Relaxed structures from a DFT study of these cases:
- a 2-atom Cu cluster on Si(100)-(2×1), with one Cl on each dimer atom
- a single Cu adatom on Si(100)-(2×1), with one Cl on each dimer atom
- a 3-atom Cu cluster on Si(100)-(2×1), with one Cl on each dimer atom
- a 4-atom Cu cluster on Si(100)-(2×1), with one Cl on each dimer atom
- a 5-atom Cu cluster on Si(100)-(2×1), with one Cl on each dimer atom
- a 6-atom Cu cluster on Si(100)-(2×1), with one Cl on each dimer atom

They can include metastable forms and reference structures, such as a clean host or a free molecule. Learned potentials proposed many of the starting structures, and made any amorphous part.

A slab (Cl8Cu4H16Si56), relaxed in r2SCAN+rVV10 with the first 32 atoms held:
84
Lattice="10.8715 0 0 0 10.8715 0 0 0 29.4" pbc="T T F"
H 0.806 0.807 2.004
H 6.24 0.805 2
H 1.913 1.914 2.004
H 7.35 1.915 2
H 3.524 3.525 2.004
H 8.958 3.523 2
H 4.631 4.632 2.004
H 10.068 4.633 2
H 0.804 6.241 2
H 6.241 6.242 2.004
H 1.914 7.351 2
H 7.349 7.35 2.004
H 3.522 8.959 2
H 8.959 8.96 2.004
H 4.632 10.069 2
H 10.066 10.068 2.004
Si 0 0.001 2.927
Si 5.436 0.001 2.927
Si 2.718 2.719 2.927
Si 8.154 2.719 2.927
Si 0 5.437 2.927
Si 5.436 5.437 2.927
Si 2.718 8.155 2.927
Si 8.154 8.155 2.927
Si 4.077 1.36 4.286
Si 9.513 1.36 4.286
Si 1.359 4.078 4.286
Si 6.795 4.078 4.286
Si 4.077 6.796 4.286
Si 9.513 6.796 4.286
Si 1.359 9.514 4.286
Si 6.795 9.514 4.286
Si 8.137 0.023 5.644
Si 5.457 2.698 5.641
Si 10.851 2.736 5.645
Si 8.175 5.416 5.641
Si 2.693 5.463 5.641
Si 0.025 8.134 5.644
Si 5.409 8.18 5.641
Si 2.739 10.848 5.644
Si 1.358 1.351 6.927
Si 4.074 4.082 6.914
Si 6.791 6.799 6.914
Si 9.522 9.515 6.927
Si 6.795 1.358 7.074
Si 9.515 4.078 7.074
Si 1.363 6.803 7.085
Si 4.07 9.51 7.085
Si 2.721 2.719 8.231
Si 5.426 5.447 8.231
Si 8.154 8.153 8.23
Si 0.016 10.856 8.268
Si 8.148 2.725 8.466
Si 0.005 5.437 8.47
Si 2.72 8.153 8.502
Si 5.436 10.868 8.47
Si 9.575 1.298 9.711
Si 4.022 1.441 9.706
Si 1.437 4.014 9.715
Si 6.712 4.161 9.687
Si 4.156 6.717 9.738
Si 9.432 6.851 9.705
Si 6.859 9.436 9.715
Si 1.302 9.57 9.792
Si 2.232 0.542 10.942
Si 0.492 2.231 10.92
Si 3.246 4.905 10.941
Si 5.968 7.627 10.94
Si 10.331 8.641 10.942
Si 8.642 10.381 10.92
Si 4.933 3.18 11.009
Si 7.693 5.941 11.008
Cu 6.842 4.034 12.096
Cl 8.09 0.066 12.838
Cl 10.806 2.782 12.838
Cl 2.837 0.204 12.902
Cl 2.684 5.457 12.857
Cl 10.666 8.034 12.901
Cl 5.416 8.189 12.857
Cu 5.364 2.491 13.109
Cu 8.385 5.512 13.108
Cu 7.307 3.57 14.624
Cl 5.907 2.009 15.135
Cl 8.868 4.97 15.134

A slab (Cl8Cu4H16Si56), relaxed in r2SCAN+rVV10 with the first 32 atoms held:
84
Lattice="10.8715 0 0 0 10.8715 0 0 0 29.4" pbc="T T F"
H 0.806 0.807 2.004
H 6.24 0.805 2
H 1.913 1.914 2.004
H 7.35 1.915 2
H 3.524 3.525 2.004
H 8.958 3.523 2
H 4.631 4.632 2.004
H 10.068 4.633 2
H 0.804 6.241 2
H 6.241 6.242 2.004
H 1.914 7.351 2
H 7.349 7.35 2.004
H 3.522 8.959 2
H 8.959 8.96 2.004
H 4.632 10.069 2
H 10.066 10.068 2.004
Si 0 0.001 2.927
Si 5.436 0.001 2.927
Si 2.718 2.719 2.927
Si 8.154 2.719 2.927
Si 0 5.437 2.927
Si 5.436 5.437 2.927
Si 2.718 8.155 2.927
Si 8.154 8.155 2.927
Si 4.077 1.36 4.286
Si 9.513 1.36 4.286
Si 1.359 4.078 4.286
Si 6.795 4.078 4.286
Si 4.077 6.796 4.286
Si 9.513 6.796 4.286
Si 1.359 9.514 4.286
Si 6.795 9.514 4.286
Si 8.129 0.03 5.641
Si 5.462 2.695 5.642
Si 10.852 2.737 5.632
Si 2.707 5.45 5.635
Si 8.17 5.42 5.633
Si 0.015 8.142 5.635
Si 5.418 8.169 5.653
Si 2.735 10.854 5.654
Si 1.33 1.349 6.94
Si 4.082 4.067 6.927
Si 6.782 6.767 6.948
Si 9.502 9.518 6.92
Si 9.504 4.071 7.034
Si 1.364 6.797 7.039
Si 6.806 1.374 7.089
Si 4.089 9.522 7.086
Si 2.718 2.697 8.236
Si 8.128 8.167 8.235
Si 5.432 5.394 8.299
Si 10.836 10.863 8.286
Si 10.861 5.428 8.409
Si 2.713 8.14 8.439
Si 5.456 0.018 8.491
Si 8.173 2.747 8.469
Si 3.967 1.381 9.735
Si 1.395 3.966 9.72
Si 4.107 6.725 9.718
Si 9.397 6.839 9.704
Si 6.826 9.417 9.75
Si 1.288 9.533 9.702
Si 9.533 1.256 9.833
Si 6.676 4.088 9.863
Cu 8.713 3.309 10.733
Cu 10.352 4.926 10.721
Si 3.112 4.981 10.932
Si 10.412 8.552 10.92
Si 2.214 0.409 10.96
Si 0.541 2.149 10.971
Si 4.72 3.23 10.958
Si 7.616 5.963 10.99
Si 5.87 7.643 10.969
Si 8.682 10.185 10.965
Cu 8.705 1.451 12.144
Cu 6.844 2.934 12.069
Cl 0.084 7.992 12.832
Cl 2.551 5.484 12.855
Cl 5.281 8.216 12.864
Cl 2.791 10.685 12.85
Cl 0.231 2.369 13.052
Cl 4.883 2.766 13.101
Cl 7.908 5.753 13.05
Cl 8.257 10.339 13.106

A slab (Cl8Cu4H16Si56), relaxed in PBEsol with the first 32 atoms held:
84
Lattice="10.8715 0 0 0 10.8715 0 0 0 29.4" pbc="T T F"
H 0.806 0.807 2.004
H 6.24 0.805 2
H 1.913 1.914 2.004
H 7.35 1.915 2
H 3.524 3.525 2.004
H 8.958 3.523 2
H 4.631 4.632 2.004
H 10.068 4.633 2
H 0.804 6.241 2
H 6.241 6.242 2.004
H 1.914 7.351 2
H 7.349 7.35 2.004
H 3.522 8.959 2
H 8.959 8.96 2.004
H 4.632 10.069 2
H 10.066 10.068 2.004
Si 0 0.001 2.927
Si 5.436 0.001 2.927
Si 2.718 2.719 2.927
Si 8.154 2.719 2.927
Si 0 5.437 2.927
Si 5.436 5.437 2.927
Si 2.718 8.155 2.927
Si 8.154 8.155 2.927
Si 4.077 1.36 4.286
Si 9.513 1.36 4.286
Si 1.359 4.078 4.286
Si 6.795 4.078 4.286
Si 4.077 6.796 4.286
Si 9.513 6.796 4.286
Si 1.359 9.514 4.286
Si 6.795 9.514 4.286
Si 8.127 0.03 5.637
Si 5.462 2.694 5.638
Si 10.853 2.736 5.628
Si 2.707 5.449 5.63
Si 8.169 5.422 5.63
Si 0.015 8.141 5.63
Si 5.417 8.17 5.651
Si 2.736 10.853 5.652
Si 1.329 1.347 6.937
Si 4.082 4.068 6.92
Si 6.78 6.767 6.944
Si 9.503 9.519 6.912
Si 9.504 4.071 7.022
Si 1.367 6.799 7.03
Si 6.804 1.372 7.08
Si 4.089 9.522 7.081
Si 2.722 2.696 8.232
Si 8.127 8.172 8.229
Si 5.429 5.393 8.294
Si 10.835 10.86 8.282
Si 10.864 5.428 8.39
Si 2.715 8.14 8.432
Si 5.455 0.017 8.482
Si 8.171 2.748 8.451
Si 3.962 1.371 9.724
Si 1.393 3.97 9.707
Si 4.108 6.727 9.709
Si 9.401 6.837 9.688
Si 6.819 9.413 9.74
Si 1.289 9.531 9.694
Si 9.518 1.253 9.811
Si 6.671 4.075 9.844
Cu 8.707 3.305 10.715
Cu 10.344 4.919 10.685
Si 2.2 0.416 10.949
Si 0.521 2.153 10.947
Si 4.713 3.226 10.939
Si 3.111 4.982 10.921
Si 10.413 8.55 10.908
Si 8.681 10.18 10.944
Si 7.623 5.943 10.965
Si 5.881 7.629 10.956
Cu 8.708 1.445 12.126
Cu 6.838 2.938 12.053
Cl 0.075 8 12.829
Cl 2.782 10.711 12.848
Cl 2.563 5.48 12.852
Cl 5.307 8.209 12.857
Cl 0.184 2.348 13.029
Cl 7.91 5.715 13.025
Cl 4.898 2.771 13.084
Cl 8.27 10.356 13.091

A slab (Cl8Cu4H16Si56), relaxed in rev-vdW-DF2 with the first 32 atoms held:
84
Lattice="10.8715 0 0 0 10.8715 0 0 0 29.4" pbc="T T F"
H 0.806 0.807 2.004
H 6.24 0.805 2
H 1.913 1.914 2.004
H 7.35 1.915 2
H 3.524 3.525 2.004
H 8.958 3.523 2
H 4.631 4.632 2.004
H 10.068 4.633 2
H 0.804 6.241 2
H 6.241 6.242 2.004
H 1.914 7.351 2
H 7.349 7.35 2.004
H 3.522 8.959 2
H 8.959 8.96 2.004
H 4.632 10.069 2
H 10.066 10.068 2.004
Si 0 0.001 2.927
Si 5.436 0.001 2.927
Si 2.718 2.719 2.927
Si 8.154 2.719 2.927
Si 0 5.437 2.927
Si 5.436 5.437 2.927
Si 2.718 8.155 2.927
Si 8.154 8.155 2.927
Si 4.077 1.36 4.286
Si 9.513 1.36 4.286
Si 1.359 4.078 4.286
Si 6.795 4.078 4.286
Si 4.077 6.796 4.286
Si 9.513 6.796 4.286
Si 1.359 9.514 4.286
Si 6.795 9.514 4.286
Si 10.849 2.738 5.647
Si 2.708 5.447 5.642
Si 8.171 5.418 5.649
Si 0.013 8.142 5.642
Si 8.13 0.031 5.651
Si 5.464 2.696 5.652
Si 5.419 8.169 5.663
Si 2.734 10.855 5.663
Si 4.084 4.068 6.946
Si 9.502 9.52 6.939
Si 1.331 1.35 6.961
Si 1.353 6.786 7.047
Si 6.784 6.77 6.968
Si 6.812 1.378 7.106
Si 9.501 4.068 7.066
Si 4.089 9.524 7.099
Si 2.723 2.697 8.267
Si 5.431 5.398 8.326
Si 8.128 8.172 8.267
Si 10.839 10.863 8.314
Si 10.858 5.425 8.443
Si 2.706 8.134 8.444
Si 5.461 0.022 8.508
Si 8.17 2.742 8.519
Si 4.094 6.731 9.741
Si 9.391 6.826 9.744
Si 1.292 9.518 9.727
Si 3.977 1.375 9.767
Si 1.385 3.963 9.757
Si 6.819 9.426 9.783
Si 9.539 1.251 9.884
Si 6.67 4.093 9.911
Cu 8.71 3.309 10.829
Cu 10.369 4.941 10.831
Si 2.236 0.379 10.995
Si 0.572 2.122 11.013
Si 4.712 3.233 11.002
Si 3.101 4.991 10.972
Si 7.585 5.99 11.034
Si 5.84 7.665 11.005
Si 10.42 8.54 10.961
Si 8.684 10.176 11.009
Cu 6.824 2.915 12.183
Cu 8.699 1.433 12.258
Cl 2.562 5.507 12.912
Cl 0.104 8.002 12.89
Cl 5.254 8.228 12.917
Cl 2.801 10.661 12.905
Cl 0.275 2.369 13.109
Cl 7.904 5.786 13.106
Cl 4.818 2.776 13.173
Cl 8.264 10.277 13.178

A slab (Cl8Cu4H16Si56), relaxed in PBEsol with the first 32 atoms held:
84
Lattice="10.8715 0 0 0 10.8715 0 0 0 29.4" pbc="T T F"
H 0.806 0.807 2.004
H 6.24 0.805 2
H 1.913 1.914 2.004
H 7.35 1.915 2
H 3.524 3.525 2.004
H 8.958 3.523 2
H 4.631 4.632 2.004
H 10.068 4.633 2
H 0.804 6.241 2
H 6.241 6.242 2.004
H 1.914 7.351 2
H 7.349 7.35 2.004
H 3.522 8.959 2
H 8.959 8.96 2.004
H 4.632 10.069 2
H 10.066 10.068 2.004
Si 0 0.001 2.927
Si 5.436 0.001 2.927
Si 2.718 2.719 2.927
Si 8.154 2.719 2.927
Si 0 5.437 2.927
Si 5.436 5.437 2.927
Si 2.718 8.155 2.927
Si 8.154 8.155 2.927
Si 4.077 1.36 4.286
Si 9.513 1.36 4.286
Si 1.359 4.078 4.286
Si 6.795 4.078 4.286
Si 4.077 6.796 4.286
Si 9.513 6.796 4.286
Si 1.359 9.514 4.286
Si 6.795 9.514 4.286
Si 8.151 0.011 5.619
Si 5.451 2.709 5.621
Si 10.845 2.739 5.641
Si 8.169 5.417 5.645
Si 2.696 5.463 5.648
Si 0.024 8.134 5.647
Si 5.42 8.164 5.633
Si 2.731 10.857 5.625
Si 1.355 1.355 6.925
Si 4.079 4.076 6.931
Si 6.787 6.79 6.949
Si 9.511 9.512 6.939
Si 6.797 1.353 6.996
Si 4.083 9.525 7.023
Si 9.479 4.05 7.072
Si 1.372 6.814 7.087
Si 0.007 -0.001 8.268
Si 2.7 2.725 8.258
Si 5.431 5.42 8.284
Si 8.142 8.162 8.283
Si 5.452 0.018 8.401
Si 10.846 5.432 8.427
Si 8.085 2.658 8.486
Si 2.757 8.199 8.469
Si 9.539 1.283 9.728
Si 1.369 4.022 9.704
Si 4.136 6.763 9.732
Si 9.434 6.815 9.723
Si 1.309 9.563 9.746
Si 3.967 1.398 9.75
Si 6.698 4.078 9.776
Si 6.838 9.476 9.784
Cu 6.41 1.542 10.231
Cu 4.66 10.078 10.57
Si 2.083 0.568 10.923
Si 0.404 2.272 10.945
Si 3.094 5.04 10.936
Si 5.978 7.58 10.936
Si 8.797 10.286 10.926
Si 4.784 3.343 10.97
Si 7.667 5.865 10.957
Si 10.437 8.551 10.951
Cu 6.608 10.598 11.925
Cu 4.662 1.1 12.075
Cl 10.756 2.835 12.867
Cl 8.198 5.383 12.897
Cl 2.563 5.583 12.856
Cl 0.099 8.072 12.89
Cl 2.544 0.29 12.999
Cl 5.634 7.996 12.969
Cl 5.105 3.117 13.108
Cl 8.56 10.706 13.059

A slab (Cl8Cu4H16Si56), relaxed in rev-vdW-DF2 with the first 32 atoms held:
84
Lattice="10.8715 0 0 0 10.8715 0 0 0 29.4" pbc="T T F"
H 0.806 0.807 2.004
H 6.24 0.805 2
H 1.913 1.914 2.004
H 7.35 1.915 2
H 3.524 3.525 2.004
H 8.958 3.523 2
H 4.631 4.632 2.004
H 10.068 4.633 2
H 0.804 6.241 2
H 6.241 6.242 2.004
H 1.914 7.351 2
H 7.349 7.35 2.004
H 3.522 8.959 2
H 8.959 8.96 2.004
H 4.632 10.069 2
H 10.066 10.068 2.004
Si 0 0.001 2.927
Si 5.436 0.001 2.927
Si 2.718 2.719 2.927
Si 8.154 2.719 2.927
Si 0 5.437 2.927
Si 5.436 5.437 2.927
Si 2.718 8.155 2.927
Si 8.154 8.155 2.927
Si 4.077 1.36 4.286
Si 9.513 1.36 4.286
Si 1.359 4.078 4.286
Si 6.795 4.078 4.286
Si 4.077 6.796 4.286
Si 9.513 6.796 4.286
Si 1.359 9.514 4.286
Si 6.795 9.514 4.286
Si 8.146 0.014 5.635
Si 5.45 2.709 5.635
Si 5.419 8.168 5.649
Si 2.733 10.856 5.644
Si 10.849 2.736 5.653
Si 8.168 5.418 5.655
Si 2.699 5.46 5.661
Si 0.022 8.136 5.66
Si 1.354 1.352 6.956
Si 6.79 1.353 7.029
Si 4.077 4.072 6.96
Si 6.785 6.787 6.969
Si 9.505 9.511 6.962
Si 9.484 4.052 7.087
Si 1.376 6.816 7.106
Si 4.094 9.535 7.061
Si 2.705 2.717 8.302
Si 5.432 5.416 8.319
Si 8.142 8.154 8.314
Si 10.865 10.87 8.305
Si 5.455 0.029 8.475
Si 8.092 2.664 8.507
Si 10.854 5.43 8.456
Si 2.761 8.201 8.505
Si 9.512 1.276 9.784
Si 3.973 1.416 9.841
Si 1.368 4.023 9.752
Si 6.699 4.061 9.819
Si 4.134 6.758 9.784
Si 9.444 6.809 9.763
Si 6.844 9.453 9.847
Si 1.309 9.565 9.789
Cu 6.49 1.408 10.447
Cu 4.637 10.083 10.668
Si 2.07 0.574 10.992
Si 0.378 2.282 11.003
Si 4.793 3.349 11.039
Si 3.087 5.043 11.005
Si 7.692 5.832 11.012
Si 5.996 7.546 10.997
Si 10.45 8.54 11.009
Si 8.787 10.268 11.003
Cu 6.555 10.423 12.147
Cu 4.712 1.072 12.241
Cl 10.737 2.857 12.935
Cl 2.549 5.605 12.931
Cl 0.125 8.039 12.95
Cl 8.236 5.349 12.96
Cl 2.487 0.269 13.085
Cl 5.665 7.973 13.059
Cl 5.132 3.172 13.196
Cl 8.61 10.675 13.157

A slab (Cl8Cu5H16Si56, net moment 1 μB), relaxed in r2SCAN+rVV10 with the first 32 atoms held:
85
Lattice="10.8715 0 0 0 10.8715 0 0 0 29.4" pbc="T T F"
H 0.806 0.807 2.004
H 6.24 0.805 2
H 1.913 1.914 2.004
H 7.35 1.915 2
H 3.524 3.525 2.004
H 8.958 3.523 2
H 4.631 4.632 2.004
H 10.068 4.633 2
H 0.804 6.241 2
H 6.241 6.242 2.004
H 1.914 7.351 2
H 7.349 7.35 2.004
H 3.522 8.959 2
H 8.959 8.96 2.004
H 4.632 10.069 2
H 10.066 10.068 2.004
Si 0 0.001 2.927
Si 5.436 0.001 2.927
Si 2.718 2.719 2.927
Si 8.154 2.719 2.927
Si 0 5.437 2.927
Si 5.436 5.437 2.927
Si 2.718 8.155 2.927
Si 8.154 8.155 2.927
Si 4.077 1.36 4.286
Si 9.513 1.36 4.286
Si 1.359 4.078 4.286
Si 6.795 4.078 4.286
Si 4.077 6.796 4.286
Si 9.513 6.796 4.286
Si 1.359 9.514 4.286
Si 6.795 9.514 4.286
Si 8.145 0.014 5.638
Si 5.453 2.708 5.647
Si 10.854 2.73 5.649
Si 2.7 5.462 5.639
Si 0.023 8.137 5.647
Si 5.419 8.166 5.637
Si 2.729 10.858 5.636
Si 8.164 5.422 5.657
Si 1.346 1.338 6.944
Si 4.072 4.094 6.934
Si 9.519 9.514 6.938
Si 6.8 1.352 7.047
Si 6.769 6.79 6.955
Si 4.075 9.511 7.028
Si 9.518 4.078 7.069
Si 1.382 6.811 7.07
Si 2.717 2.713 8.235
Si 5.384 5.461 8.313
Si 8.154 8.149 8.253
Si 0.01 10.838 8.303
Si 5.428 10.861 8.415
Si 8.157 2.702 8.451
Si 0.025 5.438 8.451
Si 2.739 8.19 8.468
Si 9.599 1.322 9.731
Si 3.979 1.356 9.678
Si 1.411 3.989 9.707
Si 6.742 4.126 9.695
Si 9.461 6.836 9.691
Si 6.827 9.464 9.73
Si 1.371 9.584 9.819
Si 4.123 6.851 9.87
Si 4.942 3.174 10.855
Si 3.224 4.865 10.912
Si 7.702 5.873 10.917
Si 10.339 8.624 10.932
Si 8.684 10.373 10.892
Si 0.508 2.226 10.983
Si 6.035 7.619 11.049
Si 2.215 0.519 11.156
Cu 3.985 9.225 11.476
Cu 4.412 0.654 11.922
Cu 2.935 7.15 11.898
Cu 6.21 9.951 11.962
Cu 1.705 9.2 12.155
Cl 10.713 2.942 12.798
Cl 8.212 5.212 12.802
Cl 5.327 2.65 12.896
Cl 10.507 7.95 12.936
Cl 8.181 10.851 12.919
Cl 2.688 5.141 12.991
Cl 5.971 7.71 13.209
Cl 1.444 0.02 13.61

A slab (Cl8Cu5H16Si56, net moment 1 μB), relaxed in r2SCAN+rVV10 with the first 32 atoms held:
85
Lattice="10.8715 0 0 0 10.8715 0 0 0 29.4" pbc="T T F"
H 0.806 0.807 2.004
H 6.24 0.805 2
H 1.913 1.914 2.004
H 7.35 1.915 2
H 3.524 3.525 2.004
H 8.958 3.523 2
H 4.631 4.632 2.004
H 10.068 4.633 2
H 0.804 6.241 2
H 6.241 6.242 2.004
H 1.914 7.351 2
H 7.349 7.35 2.004
H 3.522 8.959 2
H 8.959 8.96 2.004
H 4.632 10.069 2
H 10.066 10.068 2.004
Si 0 0.001 2.927
Si 5.436 0.001 2.927
Si 2.718 2.719 2.927
Si 8.154 2.719 2.927
Si 0 5.437 2.927
Si 5.436 5.437 2.927
Si 2.718 8.155 2.927
Si 8.154 8.155 2.927
Si 4.077 1.36 4.286
Si 9.513 1.36 4.286
Si 1.359 4.078 4.286
Si 6.795 4.078 4.286
Si 4.077 6.796 4.286
Si 9.513 6.796 4.286
Si 1.359 9.514 4.286
Si 6.795 9.514 4.286
Si 8.135 0.022 5.643
Si 5.456 2.7 5.643
Si 10.858 2.732 5.637
Si 8.167 5.424 5.637
Si 2.698 5.455 5.643
Si 0.019 8.135 5.643
Si 5.421 8.17 5.652
Si 2.733 10.857 5.652
Si 1.353 1.365 6.947
Si 4.077 4.077 6.924
Si 6.799 6.789 6.947
Si 9.512 9.514 6.923
Si 9.513 4.078 7.028
Si 6.802 1.368 7.073
Si 1.353 6.789 7.072
Si 4.078 9.515 7.072
Si 2.72 2.732 8.266
Si 5.433 5.421 8.268
Si 8.165 8.159 8.264
Si 10.857 10.869 8.266
Si 8.175 2.74 8.444
Si 10.852 5.417 8.442
Si 5.439 0.005 8.469
Si 2.717 8.153 8.466
Si 3.996 1.404 9.723
Si 9.601 1.368 9.743
Si 1.353 3.99 9.741
Si 6.803 4.163 9.748
Si 4.157 6.754 9.721
Si 9.424 6.791 9.738
Si 6.839 9.434 9.722
Si 1.317 9.593 9.72
Si 4.913 3.221 10.889
Si 3.231 4.939 10.882
Si 10.373 8.667 10.88
Si 8.657 10.351 10.887
Si 2.196 0.521 10.965
Si 5.957 7.635 10.964
Si 0.47 2.245 11.152
Si 7.681 5.908 11.151
Cu 9.488 4.058 11.523
Cu 8.964 1.817 11.973
Cu 7.248 3.53 11.98
Cu 0.862 4.571 11.984
Cu 10.028 6.298 11.971
Cl 5.285 8.306 12.801
Cl 2.864 10.715 12.801
Cl 2.841 5.415 12.945
Cl 10.844 8.275 12.945
Cl 5.269 2.745 12.961
Cl 8.19 10.709 12.961
Cl 0.512 2.241 13.408
Cl 7.628 5.91 13.398

A slab (Cl8Cu5H16Si56, net moment 1 μB), relaxed in r2SCAN+rVV10 with the first 32 atoms held:
85
Lattice="10.8715 0 0 0 10.8715 0 0 0 29.4" pbc="T T F"
H 0.806 0.807 2.004
H 6.24 0.805 2
H 1.913 1.914 2.004
H 7.35 1.915 2
H 3.524 3.525 2.004
H 8.958 3.523 2
H 4.631 4.632 2.004
H 10.068 4.633 2
H 0.804 6.241 2
H 6.241 6.242 2.004
H 1.914 7.351 2
H 7.349 7.35 2.004
H 3.522 8.959 2
H 8.959 8.96 2.004
H 4.632 10.069 2
H 10.066 10.068 2.004
Si 0 0.001 2.927
Si 5.436 0.001 2.927
Si 2.718 2.719 2.927
Si 8.154 2.719 2.927
Si 0 5.437 2.927
Si 5.436 5.437 2.927
Si 2.718 8.155 2.927
Si 8.154 8.155 2.927
Si 4.077 1.36 4.286
Si 9.513 1.36 4.286
Si 1.359 4.078 4.286
Si 6.795 4.078 4.286
Si 4.077 6.796 4.286
Si 9.513 6.796 4.286
Si 1.359 9.514 4.286
Si 6.795 9.514 4.286
Si 8.148 0 5.642
Si 5.438 2.71 5.639
Si 10.866 2.722 5.627
Si 2.707 5.448 5.639
Si 8.155 5.434 5.626
Si 0.009 8.146 5.641
Si 5.426 8.175 5.658
Si 2.739 10.861 5.655
Si 1.373 1.38 6.955
Si 6.802 1.366 7.018
Si 4.047 4.057 6.962
Si 9.525 4.095 6.992
Si 1.349 6.786 7.028
Si 6.825 6.817 6.959
Si 9.487 9.476 6.973
Si 4.097 9.535 7.083
Si 5.421 5.455 8.241
Si 0.015 10.854 8.25
Si 8.173 2.742 8.365
Si 2.648 2.773 8.35
Si 10.847 5.417 8.411
Si 2.703 8.145 8.422
Si 8.224 8.067 8.375
Si 5.484 0.048 8.467
Si 4.051 1.45 9.721
Si 4.112 6.756 9.701
Si 1.314 9.545 9.715
Si 6.886 9.484 9.718
Si 9.67 1.283 9.813
Si 6.717 4.253 9.816
Si 1.236 4.098 9.92
Si 9.576 6.64 9.991
Cu 7.787 2.369 10.56
Si 2.35 0.397 10.938
Si 4.87 3.291 10.945
Si 3.16 4.985 10.922
Si 5.827 7.791 10.938
Si 8.72 10.306 10.945
Si 0.683 2.103 11.023
Cu 9.609 4.262 11.02
Si 7.535 6.129 11.042
Si 10.421 8.603 10.964
Cu 0.412 5.81 11.617
Cu 9.3 2.162 12.316
Cu 7.548 3.858 12.335
Cl 5.262 8.344 12.845
Cl 2.599 5.609 12.877
Cl 0.125 8.152 12.943
Cl 2.903 10.733 12.853
Cl 5.284 2.969 13.011
Cl 8.392 10.76 13.001
Cl 0.51 2.315 13.2
Cl 7.699 5.937 13.226

A slab (Cl8Cu5H16Si56, net moment 1 μB), relaxed in r2SCAN+rVV10 with the first 32 atoms held:
85
Lattice="10.8715 0 0 0 10.8715 0 0 0 29.4" pbc="T T F"
H 0.806 0.807 2.004
H 6.24 0.805 2
H 1.913 1.914 2.004
H 7.35 1.915 2
H 3.524 3.525 2.004
H 8.958 3.523 2
H 4.631 4.632 2.004
H 10.068 4.633 2
H 0.804 6.241 2
H 6.241 6.242 2.004
H 1.914 7.351 2
H 7.349 7.35 2.004
H 3.522 8.959 2
H 8.959 8.96 2.004
H 4.632 10.069 2
H 10.066 10.068 2.004
Si 0 0.001 2.927
Si 5.436 0.001 2.927
Si 2.718 2.719 2.927
Si 8.154 2.719 2.927
Si 0 5.437 2.927
Si 5.436 5.437 2.927
Si 2.718 8.155 2.927
Si 8.154 8.155 2.927
Si 4.077 1.36 4.286
Si 9.513 1.36 4.286
Si 1.359 4.078 4.286
Si 6.795 4.078 4.286
Si 4.077 6.796 4.286
Si 9.513 6.796 4.286
Si 1.359 9.514 4.286
Si 6.795 9.514 4.286
Si 8.133 0.022 5.643
Si 5.453 2.704 5.641
Si 10.853 2.739 5.643
Si 8.17 5.418 5.641
Si 2.698 5.462 5.65
Si 0.023 8.13 5.641
Si 5.411 8.176 5.649
Si 2.742 10.851 5.641
Si 1.365 1.357 6.918
Si 4.08 4.083 6.931
Si 6.789 6.791 6.926
Si 9.518 9.51 6.915
Si 6.788 1.366 7.065
Si 9.509 4.083 7.065
Si 1.358 6.8 7.083
Si 4.073 9.515 7.082
Si 2.711 2.727 8.243
Si 8.147 8.16 8.233
Si 0.017 10.855 8.229
Si 5.436 5.439 8.272
Si 5.432 0.012 8.471
Si 8.167 2.707 8.454
Si 10.865 5.435 8.472
Si 2.707 8.167 8.491
Si 9.595 1.273 9.661
Si 3.989 1.417 9.726
Si 1.389 3.988 9.717
Si 6.76 4.118 9.745
Si 4.125 6.743 9.746
Si 9.458 6.881 9.716
Si 6.881 9.479 9.703
Si 1.282 9.596 9.748
Si 4.9 3.245 10.888
Si 3.174 4.937 10.924
Si 7.626 5.987 10.882
Si 5.929 7.705 10.913
Si 10.328 8.695 10.946
Si 2.167 0.555 10.957
Si 0.467 2.274 11.045
Si 8.6 10.377 11.032
Cu 9.28 1.55 11.946
Cu 7.784 3.201 12.709
Cl 2.755 0.006 12.867
Cl 5.425 2.791 12.897
Cl 2.651 5.337 12.886
Cl 8.083 5.53 12.911
Cl 0.006 8.109 12.857
Cl 5.54 8.244 12.875
Cu 7.847 0.07 13.094
Cu 10.696 3.044 13.083
Cu 8.859 1.967 14.53
Cl 7.388 0.471 15.174
Cl 10.323 3.473 15.179
